Relaxed surfaces of Sc3Ni3Al (Cmcm)

Miller indices refer to the conventional cell with roughly a = 4.1 Å, b = 9.2 Å, c = 12.3 Å. A slab's termination, or an adsorbate's site, needn't be the most stable one. Unless it was free, the lattice is the bulk crystal's, which may come from another functional.

A (010) slab (6 Al, 18 Ni and 18 Sc atoms), relaxed in r2SCAN with the first 14 atoms held:
42
Lattice="4.0842 0 0 0 12.136 0 0 0 27.5635" pbc="T T F"
Sc 2.042 1.292 12.016
Sc 2.042 4.776 12.016
Ni 2.042 9.102 12.306
Ni 0 3.034 12.622
Sc 0 7.36 12.912
Sc 0 10.844 12.912
Ni 0 1.099 13.947
Ni 0 4.969 13.947
Sc 2.042 3.034 14.581
Al 2.042 0 14.747
Al 2.042 6.068 14.747
Sc 2.042 9.102 14.913
Ni 0 7.167 15.547
Ni 0 11.037 15.547
Sc 0 1.405 7.542
Sc 0 4.663 7.542
Ni 0 9.102 7.911
Ni 2.042 3.034 8.139
Sc 2.042 7.447 8.371
Sc 2.042 10.757 8.371
Ni 2.042 0.997 9.269
Ni 2.042 5.071 9.269
Sc 0 3.034 10.062
Al 0 6.09 10.13
Al 0 12.114 10.13
Sc 0 9.102 10.353
Ni 2.042 7.199 10.925
Ni 2.042 11.005 10.925
Sc 0 1.295 16.642
Sc 0 4.773 16.642
Ni 0 9.102 16.83
Ni 2.042 3.034 17.306
Sc 2.042 7.382 17.487
Sc 2.042 10.822 17.487
Ni 2.042 1.065 18.659
Ni 2.042 5.003 18.659
Sc 0 3.034 19.151
Al 0 6.115 19.376
Al 0 12.089 19.376
Sc 0 9.102 19.487
Ni 2.042 7.34 19.863
Ni 2.042 10.864 19.863

A (010) slab (6 Al, 18 Ni and 18 Sc atoms), relaxed in r2SCAN:
42
Lattice="4.0842 0 0 0 12.136 0 0 0 29.494" pbc="T T F"
Sc 0 1.428 7.646
Sc 0 4.64 7.646
Ni 2.042 3.034 8.201
Ni 2.042 0.963 9.375
Ni 2.042 5.105 9.375
Sc 0 3.034 10.119
Al 0 6.123 10.138
Al 0 12.081 10.138
Sc 0 9.102 10.354
Ni 2.042 7.199 10.884
Ni 2.042 11.005 10.884
Sc 2.042 1.251 12.006
Sc 2.042 4.817 12.006
Ni 2.042 9.102 12.27
Ni 0 3.034 12.663
Sc 0 7.36 12.879
Sc 0 10.844 12.879
Ni 0 1.094 13.958
Ni 0 4.974 13.958
Sc 2.042 3.034 14.585
Al 2.042 0 14.747
Al 2.042 6.068 14.747
Sc 2.042 9.102 14.909
Ni 0 7.162 15.536
Ni 0 11.042 15.536
Sc 0 1.292 16.615
Sc 0 4.776 16.615
Ni 0 9.102 16.831
Ni 2.042 3.034 17.224
Sc 2.042 7.319 17.488
Sc 2.042 10.885 17.488
Ni 2.042 1.131 18.61
Ni 2.042 4.937 18.61
Sc 0 3.034 19.14
Al 0 0.055 19.356
Al 0 6.013 19.356
Sc 0 9.102 19.375
Ni 2.042 7.031 20.119
Ni 2.042 11.173 20.119
Ni 2.042 9.102 21.293
Sc 0 7.496 21.848
Sc 0 10.708 21.848

A (021) slab (12 Al, 36 Ni and 36 Sc atoms), relaxed in r2SCAN:
84
Lattice="8.1685 0 0 2.0421 12.9666 0 0 0 27.7209" pbc="T T F"
Sc 2.03 5.017 7.631
Sc 6.139 5.012 7.632
Al 8.175 0.337 7.749
Ni 8.171 3.584 8.599
Sc 2.209 1.899 8.724
Sc 5.97 1.893 8.728
Sc 6.096 10.245 8.737
Sc 2.066 10.304 8.694
Ni 4.087 3.819 8.83
Ni 3.945 12.31 8.827
Ni 8.316 12.296 8.812
Ni 4.079 6.146 9.03
Ni 8.172 5.984 9.114
Al 2.024 7.343 9.397
Al 6.143 7.318 9.418
Ni 4.088 8.593 9.764
Ni 8.163 8.566 9.763
Sc 1.99 4.408 10.509
Sc 6.181 4.41 10.509
Ni 8.128 10.788 10.531
Ni 4.086 2.334 10.642
Ni 8.169 2.325 10.58
Ni 4.123 10.816 10.556
Sc 2.034 12.728 10.571
Sc 6.136 12.708 10.554
Sc 4.074 6.737 11.641
Sc 2.046 9.4 11.643
Al 2.037 1.615 11.738
Al 6.133 1.623 11.746
Sc 8.178 6.77 11.667
Sc 6.122 9.384 11.658
Ni 4.086 0.86 12.891
Ni 8.168 0.886 12.918
Ni 2.041 5.321 12.914
Ni 6.127 5.33 12.912
Sc 4.09 3.491 12.999
Sc 8.164 3.473 12.993
Sc 8.165 11.749 12.999
Sc 4.088 11.758 13
Ni 2.043 7.586 13.494
Ni 6.126 7.585 13.502
Al 4.081 8.893 13.855
Al 8.172 8.898 13.866
Ni 2.041 10.204 14.227
Ni 6.126 10.205 14.219
Sc 6.121 1.333 14.722
Sc 2.047 1.351 14.728
Sc 4.088 6.041 14.721
Sc 8.165 6.033 14.721
Ni 2.043 3.938 14.803
Ni 6.125 3.963 14.83
Ni 2.043 12.469 14.807
Ni 6.126 12.46 14.808
Al 4.077 3.2 15.975
Al 8.174 3.209 15.983
Sc 2.038 8.391 16.078
Sc 6.131 8.406 16.063
Sc 4.074 11.021 16.054
Sc 8.178 11.053 16.08
Ni 2.041 2.499 17.141
Ni 6.125 2.49 17.079
Sc 4.03 0.414 17.212
Sc 8.221 0.415 17.212
Sc 2.051 5.062 17.15
Sc 6.117 5.082 17.167
Ni 4.125 7.002 17.19
Ni 8.129 6.974 17.165
Ni 4.089 9.225 17.958
Ni 8.165 9.197 17.957
Al 2.06 10.448 18.323
Al 6.11 10.472 18.303
Ni 4.08 11.806 18.607
Ni 8.173 11.644 18.691
Ni 6.123 1.005 18.89
Ni 3.936 5.494 18.908
Ni 8.308 5.48 18.894
Sc 4.241 2.931 18.993
Sc 8.002 2.925 18.997
Sc 2.018 7.486 19.027
Sc 6.157 7.546 18.984
Ni 2.04 1.239 19.122
Al 2.036 4.487 19.972
Sc 2.054 12.773 20.09
Sc 6.113 12.778 20.089

A (130) slab (10 Al, 30 Ni and 30 Sc atoms), relaxed in r2SCAN:
70
Lattice="7.6408 0 0 0 12.136 0 0 0 25.8201" pbc="T T F"
Ni 3.027 1.105 7.794
Sc 5.762 1.251 7.774
Sc 5.762 4.817 7.774
Ni 3.027 4.963 7.794
Al 0.934 0.014 7.92
Al 0.934 6.054 7.92
Ni 5.605 9.102 7.881
Sc 0.532 9.102 7.968
Sc 1.073 3.034 8.196
Sc 3.646 7.353 8.364
Sc 3.646 10.851 8.364
Ni 4 3.034 8.581
Ni 6.494 7.069 8.584
Ni 6.494 11.135 8.584
Ni 7.439 1.173 9.773
Ni 7.439 4.895 9.773
Ni 2.387 9.102 9.872
Sc 2.667 1.28 10.245
Sc 2.667 4.788 10.245
Sc 5.33 9.102 10.34
Al 5.393 0.016 10.46
Al 5.393 6.052 10.46
Sc 5.548 3.034 10.59
Sc 0.506 7.329 10.705
Sc 0.506 10.875 10.705
Ni 0.711 3.034 10.953
Ni 3.311 7.2 11.051
Ni 3.311 11.004 11.051
Ni 4.296 1.088 12.359
Ni 4.296 4.98 12.359
Ni 6.912 9.102 12.431
Sc 7.089 1.291 12.642
Sc 7.089 4.777 12.642
Sc 2.065 9.102 12.739
Al 2.183 0 12.91
Al 2.183 6.068 12.91
Sc 2.3 3.034 13.081
Sc 4.917 7.359 13.178
Sc 4.917 10.845 13.178
Ni 5.094 3.034 13.389
Ni 0.069 7.156 13.461
Ni 0.069 11.048 13.461
Ni 1.054 1.132 14.769
Ni 1.054 4.936 14.769
Ni 3.654 9.102 14.867
Sc 3.859 1.261 15.115
Sc 3.859 4.807 15.115
Sc 6.458 9.102 15.23
Al 6.613 6.084 15.36
Al 6.613 12.12 15.36
Sc 6.676 3.034 15.48
Sc 1.699 7.348 15.575
Sc 1.699 10.856 15.575
Ni 1.979 3.034 15.948
Ni 4.567 7.241 16.047
Ni 4.567 10.963 16.047
Ni 5.512 1.001 17.236
Ni 5.512 5.067 17.236
Ni 0.365 9.102 17.239
Sc 0.72 1.285 17.456
Sc 0.72 4.783 17.456
Sc 3.292 9.102 17.624
Sc 3.833 3.034 17.852
Ni 6.401 3.034 17.939
Al 3.431 6.082 17.9
Al 3.431 12.122 17.9
Ni 1.338 7.173 18.026
Sc 6.244 7.319 18.046
Sc 6.244 10.885 18.046
Ni 1.338 11.031 18.026

A (011) slab (6 Al, 18 Ni and 18 Sc atoms), relaxed in r2SCAN:
42
Lattice="4.0842 0 0 0 15.1881 0 0 0 26.1112" pbc="T T F"
Sc 0 13.062 7.613
Sc 2.042 0.737 8.161
Ni 2.042 11.51 8.287
Sc 2.042 8.805 8.734
Al 2.042 3.451 9.326
Ni 0 2.136 9.356
Ni 0 7.174 9.391
Al 0 10.827 9.381
Ni 0 4.775 9.498
Ni 0 14.902 9.456
Sc 2.042 13.158 10.093
Sc 2.042 6.055 10.741
Ni 2.042 10.478 10.708
Sc 2.042 0.909 11.119
Sc 0 8.625 11.362
Sc 0 3.492 11.614
Ni 0 14.163 11.752
Sc 0 11.592 12.329
Ni 2.042 9.816 12.943
Ni 2.042 7.467 13.035
Ni 2.042 4.8 13.077
Al 0 6.133 13.056
Al 2.042 13.727 13.056
Ni 2.042 2.45 13.169
Sc 0 0.674 13.782
Ni 0 13.292 14.359
Sc 0 8.775 14.497
Sc 0 3.641 14.75
Sc 2.042 11.358 14.992
Ni 2.042 1.789 15.403
Sc 2.042 6.212 15.37
Sc 2.042 14.297 16.019
Ni 0 7.492 16.613
Al 0 1.44 16.73
Ni 0 5.093 16.72
Ni 0 12.553 16.655
Al 2.042 8.815 16.786
Ni 0 10.13 16.755
Sc 2.042 3.462 17.377
Ni 2.042 0.757 17.824
Sc 2.042 11.53 17.95
Sc 0 14.393 18.498

A (001) slab (2 Al, 6 Ni and 6 Sc atoms), relaxed in r2SCAN with the first 5 atoms held:
14
Lattice="4.0842 0 0 2.0421 4.5661 0 0 0 25.2936" pbc="T T F"
Ni 4.084 2.441 11.776
Sc 2.042 4.4 11.776
Sc 2.042 1.835 13.518
Ni 4.084 3.766 13.71
Al 0 0 14.81
Sc 4.084 2.654 7.469
Ni 2.042 0.874 7.784
Al 2.042 4.502 8.66
Ni 4.084 3.677 9.799
Sc 2.042 1.81 10.016
Ni 2.042 0.736 15.935
Sc 4.084 2.751 16.107
Ni 2.042 2.224 17.672
Sc 4.084 0.268 17.828

A (114) slab (10 Al, 30 Ni and 30 Sc atoms), relaxed in r2SCAN:
70
Lattice="5.0019 0 0 1.6679 19.2274 0 0 0 25.6086" pbc="T T F"
Sc 4.013 18.912 7.526
Ni 2.538 2.374 7.766
Sc 3.959 4.765 7.844
Ni 1.61 8.993 7.884
Al 1.577 6.615 8.024
Al 5.009 16.16 7.995
Sc 3.08 11.44 8.146
Ni 6.348 18.127 8.118
Sc 4.943 1.655 8.288
Ni 3.425 14.288 8.287
Sc 4.069 8.289 8.42
Ni 1.396 4.278 8.576
Sc 5.801 13.402 8.745
Ni 5.452 10.766 8.822
Sc 2.508 16.226 9.688
Ni 4.949 6.158 9.792
Ni 2.75 18.996 9.823
Sc 2.407 2.14 10.193
Ni 4.968 15.25 10.3
Al 4.909 3.802 10.448
Sc 1.526 8.677 10.364
Al 3.332 13.4 10.45
Sc 5.143 18.177 10.445
Ni 1.767 11.548 10.601
Sc 2.43 5.476 10.741
Ni 4.855 1.435 11.021
Ni 3.905 7.828 11.061
Sc 4.163 10.571 11.133
Ni 6.134 16.105 12.136
Sc 5.829 13.392 12.175
Ni 3.412 3.348 12.331
Sc 2.497 18.46 12.477
Ni 3.235 12.451 12.708
Al 3.334 0.938 12.804
Sc 4.825 5.78 12.787
Al 1.667 10.552 12.804
Sc 3.512 15.324 12.821
Ni 5.102 8.653 12.9
Sc 0.838 2.644 13.132
Ni 4.925 17.756 13.277
Sc 2.508 7.712 13.433
Ni 2.203 4.999 13.473
Sc 4.174 10.533 14.475
Ni 4.432 13.276 14.547
Ni 1.814 0.441 14.587
Sc 5.907 15.628 14.867
Ni 1.568 9.556 15.008
Sc 3.194 2.927 15.163
Al 5.005 7.703 15.159
Sc 1.809 12.427 15.245
Al 3.428 17.302 15.16
Ni 3.369 5.854 15.309
Sc 5.93 18.963 15.416
Ni 0.585 2.108 15.785
Ni 3.388 14.946 15.816
Sc 0.827 4.878 15.92
Ni 2.885 10.337 16.787
Sc 2.536 7.702 16.863
Ni 1.939 16.826 17.032
Sc 4.268 12.815 17.189
Sc 1.726 0.221 17.321
Ni 4.912 6.815 17.321
Ni 1.989 2.977 17.491
Sc 5.257 9.664 17.463
Al 3.328 4.943 17.613
Al 1.757 14.489 17.585
Ni 1.725 12.11 17.724
Sc 4.378 16.339 17.765
Ni 5.798 18.73 17.843
Sc 4.324 2.192 18.082

A (131) slab (10 Al, 30 Ni and 30 Sc atoms), relaxed in r2SCAN with the first 25 atoms held:
70
Lattice="7.6408 0 0 3.2747 12.379 0 0 0 26.7396" pbc="T T F"
Ni 9.891 10.225 11.39
Ni 3.207 4.023 11.452
Sc 5.998 3.77 11.735
Sc 1.191 1.986 11.768
Ni 3.998 1.917 12.111
Al 8.732 4.986 12.236
Ni 5.825 8.056 12.36
Sc 3.825 6.203 12.736
Sc 8.633 7.987 12.703
Ni 6.616 5.95 13.02
Ni 10.848 12.127 13.082
Sc 3.825 9.62 13.424
Al 8.732 10.935 13.432
Sc 5.998 12.251 13.441
Ni 7.573 3.542 13.844
Ni 6.616 9.744 13.783
Sc 2.723 3.288 14.128
Sc 5.557 1.504 14.161
Ni 0.724 1.435 14.504
Al 5.457 4.505 14.628
Ni 2.55 7.575 14.753
Sc 8.191 5.722 15.129
Sc 5.358 7.506 15.096
Ni 3.342 5.469 15.412
Ni 7.573 11.646 15.474
Al 7.595 6.031 7.577
Ni 4.516 8.946 7.947
Sc 2.642 7.153 7.988
Sc 7.109 8.914 8.015
Ni 5.478 6.818 8.322
Al 7.502 11.925 8.548
Ni 6.316 0.648 8.628
Sc 1.408 0.807 8.637
Sc 10.213 10.564 8.733
Ni 5.427 10.819 8.988
Ni 6.448 4.54 9.12
Sc 4.43 2.463 9.373
Sc 1.478 4.242 9.408
Ni 7.261 2.413 9.78
Al 4.274 5.39 9.768
Ni 8.978 8.542 9.865
Sc 4.248 8.452 10.321
Sc 7.032 6.659 10.391
Ni 3.095 0.345 10.586
Ni 2.191 6.424 10.568
Sc 7.079 10.15 11.039
Al 4.328 11.441 11.025
Sc 5.956 0.349 11.068
Sc 8.228 9.143 15.806
Al 5.495 10.437 15.837
Sc 10.379 11.72 15.814
Ni 4.35 3.072 16.285
Ni 3.462 9.149 16.28
Sc 7.133 2.835 16.511
Sc 2.25 1.044 16.551
Ni 5.228 0.925 17
Al 2.304 4.106 17.064
Ni 6.921 7.078 17.094
Sc 5.089 5.256 17.406
Sc 2.134 7.028 17.491
Ni 7.81 4.965 17.69
Ni 4.393 11.069 17.872
Sc 7.257 11.315 18.139
Sc 5.145 8.684 18.22
Ni 7.877 8.844 18.244
Al 9.968 9.943 18.317
Ni 1.1 2.719 18.492
Sc 7.13 0.562 18.784
Sc 3.919 2.299 18.753
Ni 2.046 0.574 18.94

A (113) slab (16 Al, 48 Ni and 48 Sc atoms), relaxed in r2SCAN:
112
Lattice="10.0039 0 0 0.0004 16.5042 0 0 0 25.8663" pbc="T T F"
Al 9.791 16.382 7.555
Ni 3.194 14.318 7.965
Ni 8.33 14.49 8.009
Sc 3.022 11.68 8.187
Sc 8 11.688 8.207
Ni 1.604 9.237 8.282
Ni 6.597 9.24 8.264
Sc 0.724 13.709 8.534
Sc 5.709 13.782 8.488
Al 1.593 6.902 8.72
Al 6.597 6.884 8.716
Sc 9.014 5.037 8.771
Sc 4.011 5.065 8.781
Sc 4.072 8.609 8.894
Sc 9.066 8.603 8.883
Ni 5.425 11.151 8.942
Ni 7.684 2.696 8.984
Ni 0.402 11.105 8.967
Sc 2.493 0.06 9.116
Ni 2.647 2.741 9.089
Sc 7.413 0.063 9.179
Sc 5.022 2.064 9.647
Ni 6.439 4.622 9.592
Ni 1.434 4.683 9.612
Sc 0.067 2.032 9.657
Ni 4.86 15.762 9.841
Ni 9.928 15.767 9.893
Al 3.299 13.913 10.247
Al 8.302 13.932 10.252
Ni 4.982 6.677 10.541
Ni 9.971 6.684 10.537
Ni 1.744 12.111 10.616
Ni 6.73 12.147 10.612
Sc 1.515 9.234 10.78
Sc 6.527 9.258 10.751
Sc 4.151 11.226 11.267
Sc 9.154 11.225 11.275
Ni 6.102 0.343 11.534
Sc 2.456 2.728 11.539
Sc 7.46 2.725 11.48
Al 4.942 4.43 11.505
Al 9.945 4.428 11.505
Sc 7.465 6.132 11.542
Ni 1.113 0.334 11.584
Sc 2.465 6.137 11.563
Ni 3.916 8.51 11.562
Ni 8.909 8.515 11.565
Sc 5.797 14.183 11.918
Sc 0.816 14.145 11.951
Sc 3.482 16.171 12.331
Sc 8.493 16.17 12.348
Ni 4.884 2.155 12.431
Ni 9.889 2.162 12.447
Ni 3.229 13.301 12.604
Ni 8.222 13.32 12.586
Al 1.676 11.434 12.935
Al 6.661 11.468 12.931
Ni 0.115 9.581 13.28
Ni 5.108 9.6 13.262
Ni 3.453 4.242 13.436
Ni 8.451 4.235 13.419
Sc 4.855 6.73 13.535
Sc 9.847 6.732 13.518
Sc 2.54 8.718 13.949
Sc 7.521 8.757 13.915
Sc 0.871 0.266 14.324
Sc 5.871 0.26 14.303
Sc 5.881 3.669 14.327
Ni 2.234 6.054 14.332
Ni 7.223 6.064 14.283
Ni 4.421 14.392 14.304
Ni 9.432 14.387 14.301
Al 3.394 1.967 14.361
Al 8.395 1.969 14.361
Sc 0.877 3.672 14.386
Sc 4.186 11.675 14.599
Sc 9.187 11.677 14.591
Sc 1.81 13.644 15.115
Sc 6.822 13.667 15.086
Ni 1.607 10.755 15.255
Ni 6.593 10.79 15.25
Ni 3.355 16.225 15.325
Ni 8.37 16.218 15.329
Al 0.035 8.97 15.614
Al 5.038 8.988 15.619
Ni 3.477 7.14 16.025
Ni 8.412 7.134 15.973
Sc 3.315 4.333 16.219
Sc 8.269 4.365 16.209
Ni 6.902 1.714 16.254
Ni 1.897 1.775 16.275
Sc 0.923 6.334 16.687
Ni 5.689 3.656 16.777
Sc 5.843 6.337 16.751
Ni 0.653 3.701 16.882
Ni 2.912 11.751 16.925
Ni 7.935 11.797 16.899
Sc 4.264 14.293 16.972
Sc 9.275 14.298 16.984
Sc 4.325 1.332 17.085
Sc 9.327 1.36 17.095
Al 6.744 15.999 17.147
Al 1.74 16.018 17.151
Sc 7.613 9.192 17.332
Sc 2.628 9.119 17.378
Ni 1.74 13.662 17.602
Ni 6.733 13.665 17.584
Sc 0.337 11.214 17.659
Sc 5.314 11.221 17.679
Ni 0.007 8.412 17.858
Ni 5.143 8.584 17.901
Al 8.55 6.519 18.311

A (112) slab (8 Al, 24 Ni and 24 Sc atoms), relaxed in r2SCAN:
56
Lattice="5.0019 0 0 -1.667 14.2438 0 0 0 27.7222" pbc="T T F"
Sc 2.734 5.597 7.734
Ni 1.574 3.221 8.136
Al 0.175 7.472 8.142
Ni 0.255 5.142 8.498
Sc 2.698 8.954 8.69
Ni 0.084 9.802 8.651
Sc 4.037 2.743 8.856
Al 1.599 1.021 8.969
Sc 2.391 13.479 9.36
Ni 1.777 6.7 9.862
Ni 1.097 11.362 10.001
Ni -0.192 13.312 10.344
Sc 1.507 3.832 10.569
Sc 4.148 5.896 10.68
Ni 0.009 1.257 10.826
Sc 0.644 8.858 10.895
Sc 3.428 10.908 10.922
Ni 3.921 3.272 11.512
Ni 3.118 8.206 11.498
Sc 2.502 0.952 11.877
Al 3.311 13.535 12.236
Al 1.675 6.385 12.286
Sc 0.811 11.865 12.591
Ni 0.082 4.682 13.001
Ni -0.609 9.528 13.117
Ni 3.219 11.483 13.601
Sc -0.143 1.94 13.721
Sc 2.498 3.956 13.819
Sc 4.171 6.965 13.903
Sc 1.81 8.982 14.001
Ni 1.782 13.682 14.121
Ni 2.276 1.393 14.606
Ni 1.584 6.24 14.721
Sc -0.812 13.299 15.131
Al -0.009 4.536 15.436
Al 1.69 11.63 15.486
Sc -0.835 9.969 15.845
Ni 3.551 2.715 16.225
Ni 2.747 7.65 16.211
Sc 3.24 0.013 16.8
Sc 1.023 2.063 16.827
Ni 1.658 9.664 16.896
Sc 2.521 5.025 17.042
Sc 0.159 7.089 17.153
Ni 0.191 11.853 17.378
Ni -1.098 13.803 17.722
Ni -0.11 4.222 17.86
Sc 2.611 11.686 18.362
Al 0.068 9.901 18.753
Sc 2.631 8.178 18.866
Sc 3.97 1.967 19.033
Ni 1.583 1.119 19.071
Ni 1.411 5.779 19.225
Al 1.492 3.449 19.58
Ni 0.093 7.7 19.587
Sc 3.934 5.325 19.989

A (131) slab (20 Al, 60 Ni and 60 Sc atoms), relaxed in r2SCAN:
140
Lattice="12.8048 0 0 -3.9081 14.7734 0 0 0 26.8641" pbc="T T F"
Al 5.813 1.622 7.593
Ni 5.857 12.72 7.925
Sc 8.454 2.828 8.019
Ni 7.819 5.367 7.963
Sc 3.651 14.072 7.977
Sc 5.656 6.713 8.098
Sc 6.508 10.27 8.077
Ni 6.017 3.877 8.333
Ni 4.014 11.27 8.385
Al 11.466 3.228 8.537
Al 9.516 10.627 8.538
Ni 0.244 1.484 8.635
Sc -0.857 6.269 8.637
Ni -1.698 8.885 8.601
Sc -2.794 13.682 8.649
Sc 10.828 0.251 8.739
Sc 8.884 7.655 8.724
Ni 9.859 4.937 8.992
Ni 7.909 12.337 8.992
Ni 4.065 2.365 9.122
Ni 2.083 9.82 9.158
Sc 1.522 3.786 9.377
Sc 2.486 7.13 9.443
Sc -0.425 11.174 9.357
Sc 0.554 14.498 9.418
Al 4.304 4.687 9.739
Ni 0.25 8.403 9.745
Ni 8.557 0.928 9.841
Ni 2.203 1.042 9.784
Al 2.355 12.104 9.793
Ni 6.637 8.342 9.851
Sc 5.318 12.811 10.302
Sc 6.258 2.354 10.411
Sc 7.292 5.469 10.352
Sc 4.324 9.693 10.368
Ni -0.852 4.509 10.588
Ni 4.784 6.937 10.559
Ni -2.794 11.916 10.576
Ni 2.849 14.343 10.571
Sc 9.646 3.154 11.036
Al 10.181 6.152 11.026
Sc 7.717 10.555 11.044
Al 8.219 13.544 11.033
Sc -0.126 1.738 11.076
Sc -2.057 9.125 11.051
Ni 10.37 0.469 11.386
Ni 2.696 5.411 11.386
Ni 8.457 7.859 11.39
Ni 0.737 12.785 11.416
Sc 3.207 2.592 11.718
Sc 1.281 9.957 11.668
Sc 0.261 6.757 11.751
Sc -1.698 14.164 11.77
Ni 0.926 4.03 12.111
Ni -1.026 11.411 12.1
Al 5.124 0.234 12.281
Al 3.174 7.62 12.27
Ni 7.34 3.83 12.42
Ni 5.393 11.202 12.398
Sc 7.98 1.095 12.694
Sc 5.004 5.275 12.734
Sc 6.042 8.469 12.662
Sc 3.055 12.673 12.718
Ni 3.537 9.902 13.028
Ni 12.497 0 13.09
Ni 5.485 2.521 13.051
Ni 10.56 7.388 13.078
Al 10.835 1.735 13.435
Sc 11.42 4.717 13.408
Al 8.912 9.135 13.429
Sc 9.487 12.118 13.421
Sc 6.352 13.525 13.443
Sc 8.327 6.153 13.456
Ni 3.406 0.968 13.836
Ni 9.187 3.482 13.786
Ni 1.457 8.349 13.813
Ni 7.251 10.87 13.774
Sc 1.939 5.595 14.13
Sc -0.02 12.97 14.146
Sc 0.901 2.401 14.202
Sc -1.037 9.775 14.17
Ni -0.398 7.04 14.444
Ni -2.358 14.441 14.466
Al 3.768 3.25 14.594
Al 1.819 10.635 14.583
Ni 6.017 6.84 14.753
Ni 4.06 14.232 14.764
Sc 6.682 4.113 15.113
Sc 3.736 8.278 15.146
Sc 4.732 11.479 15.094
Sc 5.662 0.913 15.196
Ni 2.297 12.859 15.448
Ni 11.29 3.011 15.474
Ni 4.247 5.459 15.478
Ni 9.377 10.401 15.478
Sc 12.03 0.315 15.82
Sc 9 1.745 15.813
Al 9.566 4.718 15.838
Sc 10.101 7.716 15.829
Sc 7.069 9.131 15.788
Al 7.621 12.1 15.831
Ni 2.159 3.933 16.305
Ni 7.794 6.361 16.276
Ni 0.186 11.3 16.293
Ni 5.828 13.728 16.288
Sc 2.618 1.177 16.496
Sc -0.35 5.401 16.512
Sc 0.685 8.516 16.453
Sc -2.284 12.832 16.562
Ni 0.305 2.528 17.013
Ni -1.614 9.942 17.023
Ni 6.692 2.467 17.119
Al 2.638 6.183 17.125
Ni 4.74 9.828 17.08
Al 0.679 13.539 17.071
Sc 4.456 3.74 17.421
Sc 2.481 11.145 17.446
Sc 5.421 7.084 17.487
Sc 3.459 14.469 17.507
Ni 4.86 1.05 17.706
Ni 2.878 8.505 17.742
Ni 9.889 5.933 17.872
Ni 7.931 13.306 17.873
Sc 10.863 3.215 18.14
Sc 8.919 10.619 18.125
Sc 7.8 4.601 18.227
Ni 6.698 9.386 18.229
Sc 5.828 11.961 18.215
Al 10.231 0.243 18.326
Ni 8.641 1.985 18.263
Al 8.282 7.642 18.327
Ni 0.926 6.993 18.531
Ni -0.98 14.373 18.479
Sc 0.435 0.6 18.787
Sc 1.287 4.156 18.766
Sc -1.511 8.042 18.845
Ni -0.876 5.503 18.901
Sc -0.616 11.571 18.887
Ni -2.823 12.923 18.939
Al 1.13 9.248 19.271
